Relaxed structures from a DFT study of O on an outer site of N in free-standing monolayer MoSi2N4

They can include metastable forms and reference structures, such as a clean host or a free molecule. Learned potentials proposed many of the starting structures, and made any amorphous part.

A slab (Mo36N143OSi72, net moment 1 μB), relaxed in HSE06:
252
Lattice="17.2989 0 0 -8.6494 14.9813 0 0 0 23" pbc="T T F"
N 1.441 0.832 8.031
N 4.327 0.832 8.034
N 7.209 0.833 8.042
N 10.091 0.833 8.043
N 12.973 0.833 8.041
N 15.855 0.832 8.034
N -0.001 3.331 8.034
N 2.884 3.331 8.034
N 5.767 3.33 8.041
N 8.65 3.33 8.045
N 11.532 3.33 8.045
N 14.415 3.33 8.041
N -1.442 5.827 8.042
N 1.442 5.829 8.037
N 4.325 5.827 8.042
N 7.209 5.826 8.045
N 10.091 5.826 8.046
N 12.973 5.826 8.045
N -2.884 8.323 8.043
N 0 8.324 8.04
N 2.883 8.324 8.04
N 5.767 8.323 8.043
N 8.65 8.323 8.045
N 11.532 8.323 8.045
N -4.324 10.819 8.041
N -1.441 10.819 8.04
N 1.442 10.82 8.04
N 4.324 10.819 8.04
N 7.208 10.819 8.041
N 10.091 10.818 8.041
N -5.765 13.315 8.034
N -2.881 13.315 8.037
N 0.001 13.317 8.04
N 2.882 13.317 8.04
N 5.764 13.315 8.037
N 8.648 13.315 8.034
Si -0.001 1.666 8.525
Si 2.884 1.666 8.525
Si 5.768 1.665 8.536
Si 8.65 1.665 8.542
Si 11.532 1.665 8.541
Si 14.414 1.665 8.536
Si -1.443 4.163 8.536
Si 1.442 4.164 8.528
Si 4.326 4.163 8.536
Si 7.209 4.162 8.542
Si 10.091 4.162 8.543
Si 12.973 4.162 8.542
Si -2.884 6.659 8.541
Si 0 6.66 8.537
Si 2.883 6.66 8.537
Si 5.767 6.659 8.541
Si 8.65 6.658 8.543
Si 11.532 6.658 8.543
Si -4.325 9.154 8.541
Si -1.442 9.155 8.539
Si 1.442 9.156 8.538
Si 4.325 9.155 8.539
Si 7.208 9.154 8.541
Si 10.091 9.154 8.542
Si -5.766 11.65 8.535
Si -2.882 11.651 8.537
Si 0.001 11.652 8.538
Si 2.883 11.652 8.538
Si 5.765 11.651 8.537
Si 8.649 11.65 8.535
Si -7.208 14.147 8.525
Si -4.322 14.148 8.529
Si -1.44 14.149 8.537
Si 1.442 14.149 8.539
Si 4.323 14.149 8.537
Si 7.206 14.148 8.529
N -0.002 1.668 10.26
N 2.885 1.668 10.26
N 5.767 1.665 10.271
N 8.651 1.667 10.276
N 11.531 1.667 10.276
N 14.415 1.665 10.271
N -1.445 4.162 10.271
N 1.442 4.163 10.263
N 4.328 4.162 10.271
N 7.207 4.162 10.276
N 10.091 4.16 10.277
N 12.975 4.163 10.276
N -2.884 6.656 10.275
N 0.001 6.66 10.271
N 2.882 6.66 10.271
N 5.767 6.656 10.275
N 8.651 6.659 10.277
N 11.531 6.659 10.277
N -4.324 9.156 10.275
N -1.444 9.156 10.273
N 1.442 9.154 10.272
N 4.327 9.156 10.273
N 7.207 9.156 10.275
N 10.091 9.153 10.276
N -2.883 11.65 10.271
N 5.766 11.65 10.271
N -5.769 11.651 10.271
N 0.001 11.653 10.272
N 2.881 11.653 10.272
N 8.652 11.651 10.271
N -7.208 14.143 10.26
N -4.32 14.148 10.263
N 1.442 14.148 10.273
N 7.203 14.148 10.263
N -1.442 14.15 10.271
N 4.325 14.15 10.271
Mo 5.768 0 11.497
Mo 8.65 0 11.502
Mo 11.532 0 11.502
Mo 14.414 0 11.497
Mo 17.296 -0.001 11.481
Mo -1.444 2.498 11.498
Mo 1.442 2.501 11.482
Mo 4.326 2.498 11.498
Mo 7.208 2.497 11.504
Mo 10.091 2.497 11.505
Mo 12.974 2.497 11.504
Mo -2.883 4.994 11.504
Mo 0 4.995 11.497
Mo 2.883 4.995 11.497
Mo 5.766 4.994 11.504
Mo 8.649 4.994 11.506
Mo 11.532 4.994 11.506
Mo -4.325 7.491 11.505
Mo -1.442 7.491 11.502
Mo 1.442 7.492 11.5
Mo 4.325 7.491 11.502
Mo 7.208 7.491 11.505
Mo 10.091 7.491 11.506
Mo -5.766 9.988 11.504
Mo -2.883 9.987 11.502
Mo 0 9.988 11.501
Mo 2.883 9.988 11.501
Mo 5.766 9.987 11.502
Mo 8.649 9.988 11.504
Mo -7.208 12.482 11.497
Mo -4.324 12.483 11.497
Mo -1.441 12.484 11.5
Mo 1.442 12.484 11.501
Mo 4.324 12.484 11.5
Mo 7.207 12.483 11.497
Mo -5.763 14.98 11.481
N 0.021 1.655 12.716
N 2.863 1.654 12.716
N 5.762 1.66 12.732
N 8.65 1.664 12.734
N 11.532 1.664 12.734
N 14.42 1.66 12.732
N -1.438 4.16 12.732
N 1.442 4.156 12.721
N 4.321 4.16 12.732
N 7.205 4.162 12.735
N 10.091 4.159 12.736
N 12.977 4.162 12.735
N -2.882 6.656 12.734
N 0.002 6.658 12.729
N 2.881 6.658 12.729
N 5.765 6.656 12.734
N 8.65 6.66 12.736
N 11.531 6.659 12.736
N -4.323 9.158 12.734
N -1.443 9.156 12.731
N 1.442 9.153 12.73
N 4.326 9.156 12.731
N 7.206 9.158 12.734
N 10.091 9.156 12.735
N -5.768 11.658 12.732
N -2.884 11.652 12.729
N 0.001 11.653 12.73
N 2.882 11.653 12.73
N 5.767 11.652 12.729
N 8.651 11.659 12.732
N 1.442 14.147 12.731
N -7.208 14.169 12.715
N -4.327 14.152 12.721
N -1.444 14.15 12.73
N 4.328 14.15 12.73
N 7.21 14.152 12.721
Si -0.058 1.698 14.404
Si 2.94 1.698 14.404
Si 1.442 4.171 14.444
Si -7.208 14.083 14.404
Si -4.316 14.144 14.444
Si 7.199 14.144 14.444
Si 5.776 1.668 14.461
Si 8.651 1.665 14.465
Si 11.531 1.665 14.465
Si 14.406 1.668 14.461
Si -1.449 4.168 14.46
Si 4.332 4.168 14.46
Si 7.211 4.163 14.466
Si 10.091 4.162 14.467
Si 12.971 4.163 14.466
Si -2.884 6.66 14.465
Si 0 6.662 14.459
Si 2.883 6.662 14.459
Si 5.767 6.66 14.465
Si 8.65 6.658 14.467
Si 11.532 6.658 14.467
Si -4.324 9.154 14.465
Si -1.441 9.156 14.462
Si 1.441 9.156 14.461
Si 4.324 9.156 14.462
Si 7.207 9.154 14.465
Si 10.091 9.152 14.466
Si -5.764 11.642 14.461
Si 8.647 11.643 14.46
Si -2.881 11.65 14.459
Si 0.001 11.652 14.461
Si 2.882 11.652 14.461
Si 5.764 11.65 14.459
Si -1.439 14.148 14.46
Si 1.441 14.149 14.462
Si 4.322 14.148 14.46
O 1.442 0.832 14.885
N 4.308 0.83 14.961
N 7.205 0.831 14.966
N 10.091 0.831 14.966
N 12.977 0.831 14.967
N 15.873 0.831 14.961
N 0.009 3.317 14.961
N 2.874 3.316 14.961
N 5.763 3.327 14.967
N 8.648 3.328 14.968
N 11.533 3.328 14.968
N 14.419 3.327 14.967
N -1.439 5.825 14.966
N 1.441 5.822 14.96
N 4.322 5.824 14.966
N 7.207 5.826 14.968
N 10.091 5.826 14.969
N 12.975 5.826 14.968
N -2.882 8.323 14.966
N 0 8.322 14.963
N 2.883 8.322 14.963
N 5.765 8.323 14.966
N 8.649 8.324 14.968
N 11.533 8.324 14.968
N -4.325 10.823 14.966
N -1.442 10.821 14.963
N 1.441 10.82 14.963
N 4.325 10.821 14.963
N 7.208 10.824 14.966
N 10.091 10.823 14.967
N -5.773 13.331 14.961
N -2.887 13.319 14.96
N -0.001 13.317 14.963
N 2.884 13.317 14.963
N 5.77 13.319 14.96
N 8.656 13.332 14.961

A slab (Mo36N143OSi72, net moment 1 μB), relaxed in HSE06:
252
Lattice="17.2989 0 0 -8.6494 14.9813 0 0 0 23" pbc="T T F"
N 1.442 0.83 7.998
N 4.327 0.831 7.999
N 7.208 0.833 8.008
N 10.091 0.833 8.01
N 12.974 0.833 8.008
N 15.855 0.831 7.999
N 0 3.33 8.003
N 2.883 3.33 8.003
N 5.765 3.329 8.008
N 8.649 3.329 8.009
N 11.533 3.329 8.009
N 14.417 3.329 8.008
N -1.441 5.826 8.008
N 1.442 5.829 8.003
N 4.324 5.826 8.008
N 7.207 5.824 8.007
N 10.091 5.824 8.006
N 12.975 5.824 8.007
N -2.882 8.322 8.006
N 0 8.323 8.008
N 2.883 8.323 8.008
N 5.765 8.322 8.006
N 8.649 8.321 8.004
N 11.533 8.321 8.004
N -4.324 10.819 8.004
N -1.441 10.82 8.006
N 1.441 10.82 8.007
N 4.324 10.82 8.006
N 7.207 10.819 8.004
N 10.091 10.818 8.003
N -5.766 13.315 8.002
N -2.882 13.316 8.005
N 0 13.317 8.008
N 2.883 13.317 8.008
N 5.765 13.316 8.005
N 8.649 13.315 8.002
Si -0.001 1.664 8.492
Si 2.884 1.664 8.492
Si 5.766 1.664 8.503
Si 8.649 1.665 8.507
Si 11.533 1.665 8.507
Si 14.416 1.664 8.503
Si -1.441 4.162 8.506
Si 1.442 4.164 8.499
Si 4.324 4.162 8.506
Si 7.207 4.161 8.506
Si 10.091 4.16 8.505
Si 12.975 4.161 8.506
Si -2.882 6.657 8.504
Si 0.001 6.659 8.505
Si 2.882 6.659 8.505
Si 5.765 6.657 8.504
Si 8.649 6.656 8.502
Si 11.533 6.656 8.502
Si -4.324 9.154 8.501
Si -1.441 9.155 8.504
Si 1.441 9.156 8.505
Si 4.324 9.155 8.504
Si 7.207 9.154 8.501
Si 10.091 9.153 8.499
Si -5.766 11.651 8.499
Si -2.883 11.652 8.502
Si 0 11.652 8.504
Si 2.883 11.652 8.504
Si 5.766 11.652 8.502
Si 8.649 11.651 8.499
Si -7.208 14.148 8.498
Si -4.324 14.148 8.498
Si -1.442 14.149 8.504
Si 1.441 14.149 8.506
Si 4.325 14.149 8.504
Si 7.207 14.148 8.498
N -0.006 1.661 10.225
N 2.889 1.661 10.225
N 5.764 1.666 10.238
N 8.648 1.664 10.242
N 11.534 1.664 10.242
N 14.418 1.666 10.238
N -1.441 4.162 10.241
N 1.442 4.172 10.232
N 4.324 4.162 10.241
N 7.206 4.159 10.24
N 10.091 4.158 10.24
N 12.976 4.159 10.24
N -2.882 6.657 10.238
N 0 6.659 10.24
N 2.883 6.659 10.24
N 5.766 6.657 10.238
N 8.649 6.655 10.236
N 11.533 6.655 10.236
N -4.324 9.154 10.235
N -1.442 9.156 10.238
N 1.441 9.156 10.239
N 4.325 9.156 10.238
N 7.207 9.154 10.235
N 10.091 9.152 10.234
N -5.768 11.65 10.234
N 8.651 11.65 10.234
N -2.884 11.652 10.237
N 0 11.654 10.238
N 2.883 11.654 10.238
N 5.766 11.652 10.236
N -7.208 14.145 10.233
N -4.326 14.148 10.233
N 7.209 14.148 10.233
N -1.443 14.15 10.239
N 1.441 14.15 10.24
N 4.326 14.15 10.239
Mo 1.442 2.498 11.438
Mo 0 0 11.46
Mo 2.883 0 11.46
Mo 5.762 0.001 11.468
Mo 8.648 0 11.471
Mo 11.534 0 11.471
Mo 14.419 0.001 11.468
Mo -1.438 2.497 11.468
Mo 4.321 2.497 11.468
Mo 7.205 2.495 11.473
Mo 10.091 2.495 11.473
Mo 12.977 2.495 11.473
Mo -2.882 4.993 11.472
Mo 0.001 4.994 11.473
Mo 2.882 4.994 11.473
Mo 5.765 4.993 11.472
Mo 8.649 4.991 11.469
Mo 11.533 4.991 11.469
Mo -4.325 7.489 11.466
Mo -1.442 7.491 11.469
Mo 1.442 7.491 11.47
Mo 4.325 7.491 11.469
Mo 7.208 7.489 11.466
Mo 10.091 7.487 11.465
Mo -2.884 9.988 11.468
Mo 0 9.989 11.469
Mo 2.883 9.989 11.469
Mo 5.767 9.988 11.468
Mo 8.65 9.984 11.464
Mo 11.532 9.984 11.464
Mo -4.326 12.483 11.465
Mo -1.443 12.486 11.469
Mo 1.441 12.486 11.47
Mo 4.326 12.486 11.469
Mo 7.209 12.483 11.465
Mo 10.091 12.48 11.466
N 0.029 1.662 12.684
N 2.854 1.662 12.684
N 5.755 1.663 12.702
N 8.646 1.663 12.704
N 11.536 1.663 12.704
N 14.427 1.663 12.702
N 1.442 4.144 12.701
N -1.44 4.162 12.711
N 4.324 4.162 12.711
N 7.208 4.161 12.701
N 10.091 4.16 12.701
N 12.974 4.161 12.701
N -2.886 6.661 12.699
N -0.001 6.66 12.7
N 2.884 6.66 12.7
N 5.769 6.661 12.698
N 8.65 6.657 12.697
N 11.532 6.657 12.697
N -4.326 9.154 12.697
N -1.443 9.157 12.7
N 1.441 9.158 12.7
N 4.325 9.157 12.7
N 7.209 9.154 12.697
N 10.091 9.151 12.695
N -5.766 11.646 12.696
N 8.649 11.646 12.696
N -2.886 11.654 12.699
N -0.001 11.654 12.7
N 2.884 11.654 12.7
N 5.769 11.654 12.699
N -4.332 14.15 12.694
N 1.441 14.149 12.701
N 7.215 14.15 12.694
N -7.208 14.155 12.704
N -1.446 14.15 12.699
N 4.328 14.15 12.699
Si 0.089 1.75 14.403
Si 5.728 1.67 14.439
Si 8.639 1.664 14.44
Si 11.542 1.664 14.439
Si 14.454 1.669 14.439
Si 2.793 1.751 14.404
Si 1.442 4.12 14.446
Si 7.211 4.16 14.436
Si 10.091 4.158 14.436
Si 12.971 4.16 14.436
Si -2.887 6.667 14.433
Si 0.005 6.657 14.437
Si 2.878 6.657 14.437
Si 5.77 6.667 14.433
Si 8.65 6.654 14.432
Si 11.532 6.654 14.432
Si 10.091 9.144 14.429
Si -4.323 9.15 14.431
Si -1.44 9.159 14.435
Si 1.441 9.16 14.435
Si 4.323 9.159 14.435
Si 7.206 9.15 14.43
Si -5.758 11.625 14.428
Si 8.641 11.625 14.428
Si -2.886 11.66 14.433
Si -0.001 11.658 14.434
Si 2.884 11.658 14.434
Si 5.769 11.659 14.433
Si -7.209 14.033 14.411
Si -4.342 14.167 14.427
Si -1.451 14.156 14.434
Si 1.441 14.153 14.436
Si 4.334 14.156 14.434
Si 7.224 14.167 14.427
Si -1.46 4.184 14.452
Si 4.344 4.185 14.452
N 7.184 0.838 14.931
N 10.091 0.835 14.933
N 12.998 0.838 14.931
N 4.247 0.858 14.909
N 15.935 0.858 14.908
N 5.773 3.332 14.937
N 8.65 3.328 14.935
N 11.532 3.328 14.935
N 14.409 3.332 14.937
N -1.45 5.848 14.934
N 1.442 5.816 14.919
N 4.333 5.849 14.934
N 7.209 5.827 14.929
N 10.091 5.824 14.93
N 12.973 5.827 14.929
N -2.884 8.328 14.931
N 0.001 8.327 14.931
N 2.882 8.327 14.931
N 5.767 8.328 14.931
N 8.648 8.319 14.928
N 11.533 8.319 14.928
N -4.319 10.811 14.932
N -1.444 10.827 14.93
N 1.441 10.827 14.93
N 4.327 10.827 14.93
N 7.202 10.811 14.931
N 10.091 10.808 14.926
N -5.759 13.286 14.932
N -2.899 13.33 14.927
N -0.005 13.324 14.93
N 2.888 13.324 14.93
N 5.781 13.329 14.927
N 8.641 13.286 14.932
O 1.441 0.644 15.002
N -0.04 3.377 14.999
N 2.924 3.379 15

A slab (Mo36N143OSi72, charge -1), relaxed in r2SCAN+rVV10:
252
Lattice="17.3378 0 0 -8.6689 15.015 0 0 0 23" pbc="T T F"
N 1.44 0.831 7.498
N 4.34 0.831 7.501
N 7.226 0.834 7.521
N 10.115 0.834 7.522
N 13.003 0.834 7.521
N 15.89 0.834 7.516
N 0.001 3.338 7.523
N 2.89 3.344 7.501
N 5.781 3.338 7.521
N 8.671 3.338 7.523
N 11.561 3.338 7.525
N 14.45 3.338 7.526
N -1.444 5.84 7.53
N 1.445 5.841 7.524
N 4.335 5.842 7.521
N 7.226 5.841 7.523
N 10.116 5.841 7.525
N 13.005 5.84 7.528
N -2.89 8.342 7.531
N -0.001 8.341 7.529
N 2.889 8.342 7.524
N 5.78 8.343 7.522
N 8.671 8.343 7.525
N 11.56 8.343 7.528
N -4.334 10.845 7.529
N -1.446 10.844 7.529
N 1.443 10.843 7.525
N 4.333 10.844 7.522
N 7.223 10.844 7.521
N 10.115 10.846 7.526
N -5.778 13.347 7.523
N -2.888 13.346 7.524
N 0 13.346 7.524
N 2.888 13.346 7.522
N 5.776 13.345 7.518
N 8.667 13.345 7.516
Si 0.002 1.667 8.022
Si 2.89 1.669 7.988
Si 5.778 1.668 8.026
Si 8.668 1.669 8.025
Si 11.559 1.668 8.025
Si 14.45 1.668 8.024
Si -1.441 4.17 8.031
Si 1.448 4.17 8.029
Si 4.333 4.17 8.026
Si 7.223 4.171 8.025
Si 10.115 4.172 8.026
Si 13.006 4.171 8.029
Si -2.887 6.673 8.033
Si 0.002 6.672 8.032
Si 2.89 6.672 8.028
Si 5.779 6.673 8.025
Si 8.67 6.674 8.026
Si 11.561 6.675 8.029
Si -4.333 9.178 8.032
Si -1.445 9.176 8.032
Si 1.444 9.175 8.029
Si 4.334 9.175 8.025
Si 7.224 9.177 8.025
Si 10.115 9.178 8.029
Si -5.778 11.682 8.031
Si -2.89 11.681 8.032
Si -0.001 11.679 8.029
Si 2.888 11.678 8.025
Si 5.778 11.678 8.023
Si 8.669 11.68 8.024
Si -7.225 14.183 8.022
Si -4.334 14.184 8.029
Si -1.446 14.182 8.028
Si 1.443 14.181 8.026
Si 4.333 14.18 8.023
Si 7.223 14.181 8.019
N -0.001 1.664 9.749
N 2.89 1.669 9.708
N -7.228 14.183 9.749
N 7.218 14.177 9.75
N 5.778 1.665 9.753
N 8.669 1.669 9.756
N 11.559 1.669 9.756
N 14.448 1.669 9.755
N -1.44 4.17 9.763
N 1.452 4.17 9.757
N 4.331 4.171 9.753
N 7.226 4.172 9.756
N 10.117 4.173 9.758
N 13.007 4.173 9.761
N -2.886 6.673 9.765
N 0.003 6.669 9.764
N 2.89 6.673 9.759
N 5.78 6.673 9.756
N 8.672 6.675 9.758
N 11.563 6.676 9.761
N -4.333 9.179 9.765
N -1.444 9.176 9.764
N 1.444 9.175 9.76
N 4.333 9.175 9.757
N 7.224 9.176 9.756
N 10.117 9.179 9.761
N -5.777 11.683 9.763
N -2.892 11.683 9.764
N -0.001 11.679 9.76
N 2.887 11.677 9.757
N 5.776 11.676 9.755
N 8.669 11.678 9.755
N -4.332 14.187 9.757
N -1.445 14.182 9.759
N 1.443 14.181 9.757
N 4.331 14.18 9.755
Mo 2.889 0.035 10.989
Mo 5.776 0.005 11.005
Mo 8.667 0.002 11.002
Mo 11.556 0 11.001
Mo 14.445 -0.001 10.998
Mo -1.442 2.501 11.001
Mo 1.474 2.485 10.989
Mo 4.306 2.486 10.991
Mo 7.221 2.504 11
Mo 10.113 2.504 11
Mo 13.004 2.502 11.001
Mo -2.883 5.003 11.009
Mo 0.009 4.997 11.011
Mo 2.892 5.001 11.005
Mo 5.779 5.002 11
Mo 8.67 5.006 11.002
Mo 11.562 5.007 11.004
Mo -4.331 7.51 11.009
Mo -1.441 7.506 11.008
Mo 1.447 7.505 11.006
Mo 4.335 7.505 11.002
Mo 7.225 7.507 11
Mo 10.117 7.51 11.004
Mo -5.778 10.017 11.009
Mo -2.889 10.015 11.008
Mo 0 10.011 11.006
Mo 2.889 10.009 11.003
Mo 5.778 10.009 11.001
Mo 8.669 10.011 11.001
Mo -7.224 12.517 11.001
Mo -4.337 12.525 11.011
Mo -1.446 12.516 11.006
Mo 1.443 12.513 11.003
Mo 4.332 12.511 11.001
Mo 7.221 12.511 10.998
Mo 8.665 15.013 10.99
N 0.015 1.654 12.239
N 2.884 1.665 12.165
N 5.765 1.668 12.246
N 8.67 1.672 12.243
N 11.558 1.669 12.245
N 14.445 1.666 12.244
N 4.327 4.159 12.246
N 7.224 4.171 12.245
N 10.116 4.172 12.246
N 13.007 4.17 12.249
N 2.892 6.672 12.248
N 5.783 6.673 12.243
N 8.671 6.675 12.246
N 1.446 9.175 12.249
N 4.334 9.174 12.247
N 7.224 9.175 12.245
N 10.114 9.18 12.249
N 0 11.68 12.249
N 2.888 11.678 12.247
N 5.777 11.676 12.245
N 8.665 11.677 12.243
N -7.23 14.201 12.239
N -1.445 14.184 12.248
N 1.443 14.182 12.247
N 4.331 14.18 12.245
N 7.219 14.178 12.24
N 1.47 4.147 12.264
N -1.435 4.162 12.254
N -2.885 6.673 12.253
N 0.004 6.67 12.251
N 11.562 6.675 12.25
N -4.333 9.181 12.253
N -1.443 9.177 12.251
N -5.782 11.692 12.254
N -2.891 11.684 12.251
N -4.343 14.215 12.264
Si -0.019 1.651 13.946
Si -7.25 14.173 13.946
Si 5.759 1.674 13.971
Si 8.665 1.67 13.975
Si 11.554 1.668 13.978
Si 14.438 1.665 13.975
Si 1.495 4.118 14
Si -1.424 4.155 13.987
Si 4.329 4.151 13.971
Si 7.224 4.171 13.979
Si 10.116 4.172 13.979
Si 13.01 4.17 13.982
Si -2.881 6.67 13.986
Si 0.013 6.658 13.983
Si 2.892 6.657 13.984
Si 5.779 6.669 13.975
Si 8.671 6.675 13.979
Si 11.563 6.676 13.983
Si -4.334 9.186 13.986
Si -1.444 9.177 13.985
Si 1.444 9.17 13.983
Si 4.331 9.169 13.98
Si 7.221 9.172 13.978
Si 10.116 9.182 13.981
Si -5.783 11.705 13.987
Si -2.897 11.698 13.983
Si -0.006 11.681 13.983
Si 2.884 11.675 13.98
Si 5.772 11.673 13.977
Si 8.661 11.672 13.975
Si -1.458 14.191 13.984
Si 1.437 14.182 13.98
Si 4.326 14.178 13.978
Si 7.212 14.174 13.972
Si -4.356 14.252 14
O 1.26 0.728 14.492
N 7.227 0.844 14.469
N 10.112 0.836 14.479
N 12.995 0.831 14.479
N 15.874 0.828 14.469
N 0.022 3.298 14.488
N 5.787 3.341 14.481
N 8.673 3.34 14.477
N 11.562 3.337 14.479
N 14.454 3.332 14.481
N -1.437 5.827 14.485
N 1.449 5.819 14.477
N 4.344 5.838 14.469
N 7.229 5.842 14.477
N 10.118 5.842 14.48
N 13.008 5.839 14.484
N -2.889 8.342 14.485
N 0 8.335 14.482
N 2.888 8.334 14.481
N 5.779 8.34 14.478
N 8.671 8.345 14.479
N 11.56 8.346 14.484
N -1.451 10.848 14.482
N 1.44 10.841 14.481
N 4.329 10.839 14.48
N 7.217 10.839 14.479
N -4.342 10.858 14.485
N 10.112 10.852 14.481
N -0.007 13.349 14.481
N 2.882 13.344 14.48
N 5.769 13.341 14.478
N 8.653 13.334 14.469
N -5.802 13.386 14.488
N -2.906 13.361 14.477
N 4.377 0.858 14.595
N 2.931 3.363 14.596
Si 3.11 1.796 15.502
